Relaxed structures: MgGa12

One point defect at a time was put into MgGa12: Mg vacancy; Ga-on-Mg antisite; B interstitial. The perfect cell has 52 atoms. Its lattice was held, and the atoms relaxed.

A neutral Mg vacancy in MgGa12 (Im-3), 52-atom cell, relaxed in PBEsol (doubtful: the cell's symmetry or starting geometry may have kept it from a lower structure):
{"group": "Fm-3", "cell": {"a": 15.487}, "sites": [["Ga", "48h", 0, 0.09, 0.15], ["Ga", "48h", 0, 0.0938, 0.3383], ["Ga", "96i", 0.0907, 0.2489, 0.1553], ["Mg", "4b", 0, 0, 0.5], ["Mg", "8c", 0.25, 0.25, 0.25]]}

A neutral Mg vacancy in MgGa12 (Im-3), 52-atom cell, relaxed in r2SCAN:
{"group": "Fm-3", "cell": {"a": 15.558}, "sites": [["Ga", "48h", 0, 0.0948, 0.1458], ["Ga", "48h", 0, 0.1043, 0.3464], ["Ga", "96i", 0.0961, 0.248, 0.1462], ["Mg", "4b", 0, 0, 0.5], ["Mg", "8c", 0.25, 0.25, 0.25]]}

A neutral Ga-on-Mg antisite in MgGa12 (Im-3), 52-atom cell, relaxed in PBEsol (doubtful: the cell's symmetry or starting geometry may have kept it from a lower structure):
{"group": "Fm-3", "cell": {"a": 15.487}, "sites": [["Ga", "4a", 0, 0, 0], ["Ga", "48h", 0, 0.093, 0.1596], ["Ga", "48h", 0, 0.0931, 0.3407], ["Ga", "96i", 0.0903, 0.2497, 0.3433], ["Mg", "4b", 0, 0, 0.5], ["Mg", "8c", 0.25, 0.25, 0.25]]}

A neutral Ga-on-Mg antisite in MgGa12 (Im-3), 52-atom cell, relaxed in r2SCAN:
{"group": "Fm-3", "cell": {"a": 15.558}, "sites": [["Ga", "4a", 0, 0, 0], ["Ga", "48h", 0, 0.0964, 0.1574], ["Ga", "48h", 0, 0.0984, 0.345], ["Ga", "96i", 0.093, 0.2498, 0.1521], ["Mg", "4b", 0, 0, 0.5], ["Mg", "8c", 0.25, 0.25, 0.25]]}

A neutral B interstitial in MgGa12 (Im-3), 52-atom cell, relaxed in PBEsol (doubtful: the cell's symmetry or starting geometry may have kept it from a lower structure):
{"group": "Fmm2", "cell": {"a": 15.487, "b": 15.487, "c": 15.487}, "sites": [["B", "4a", 0, 0, 0.1953], ["Ga", "8c", 0, 0.148, 0.5891], ["Ga", "8c", 0, 0.1551, 0.9088], ["Ga", "8c", 0, 0.1602, 0.4088], ["Ga", "8c", 0, 0.171, 0.0869], ["Ga", "8d", 0.0892, 0, 0.9054], ["Ga", "8d", 0.0895, 0, 0.4091], ["Ga", "8d", 0.0916, 0, 0.087], ["Ga", "8d", 0.0949, 0, 0.5933], ["Ga", "16e", 0.0913, 0.0959, 0.2544], ["Ga", "16e", 0.0977, 0.09, 0.749], ["Ga", "16e", 0.1558, 0.1587, 0.0031], ["Ga", "16e", 0.1579, 0.1608, 0.4987], ["Ga", "16e", 0.1604, 0.2455, 0.8448], ["Ga", "16e", 0.1605, 0.2462, 0.6576], ["Ga", "16e", 0.2437, 0.0923, 0.1596], ["Ga", "16e", 0.2475, 0.0923, 0.3406], ["Mg", "8c", 0, 0.244, 0.7492], ["Mg", "8d", 0.2493, 0, 0.999]]}
